Relaxed crystal structures

RaMn2P2 (I4/mmm), relaxed in r2SCAN:
{"group": "I4/mmm", "cell": {"a": 4.08, "c": 13.367}, "sites": [["Ra", "2a", 0, 0, 0], ["Mn", "4d", 0, 0.5, 0.25], ["P", "4e", 0, 0, 0.3513]]}

SrMn2P2 (I4/mmm), relaxed in r2SCANh:
{"group": "I4/mmm", "cell": {"a": 4.007, "c": 12.733}, "sites": [["Sr", "2a", 0, 0, 0], ["Mn", "4d", 0, 0.5, 0.25], ["P", "4e", 0, 0, 0.3621]]}
